Relaxed crystal structures

TlGaSe2 (I4/mcm), relaxed in r2SCAN:
{"group": "I4/mcm", "cell": {"a": 8.134, "c": 6.456}, "sites": [["Tl", "4a", 0, 0, 0.25], ["Ga", "4b", 0, 0.5, 0.25], ["Se", "8h", 0.159, 0.659, 0]]}

TlHg2GaSe4 (P-421c), relaxed in r2SCAN:
{"group": "P-42_1c", "cell": {"a": 7.262, "c": 8.683}, "sites": [["Tl", "2a", 0, 0, 0], ["Ga", "2b", 0, 0, 0.5], ["Hg", "4d", 0, 0.5, 0.3539], ["Se", "8e", 0.1853, 0.2113, 0.3508]]}

TlHg2GaSe4 (I222), relaxed in r2SCAN:
{"group": "I222", "cell": {"a": 8.024, "b": 6.774, "c": 8.66}, "sites": [["Tl", "2a", 0, 0, 0], ["Ga", "2c", 0, 0, 0.5], ["Hg", "4j", 0, 0.5, 0.3195], ["Se", "8k", 0.1811, 0.2029, 0.3418]]}

HgGa2O2Se2 (P21), relaxed in r2SCAN:
{"group": "P2_1", "cell": {"a": 5.93, "b": 5.209, "c": 8.986, "beta": 89.92}, "sites": [["Hg", "2a", 0.2675, 0.474, 0.0176], ["Ga", "2a", -0.0905, 0.3628, 0.41], ["Ga", "2a", 0.5912, 0.8614, 0.4065], ["O", "2a", 0.1337, 0.518, 0.5301], ["O", "2a", 0.3681, 0.02, 0.5303], ["Se", "2a", 0.9014, 0.4547, 0.1582], ["Se", "2a", 0.4235, 0.9501, 0.177]]}
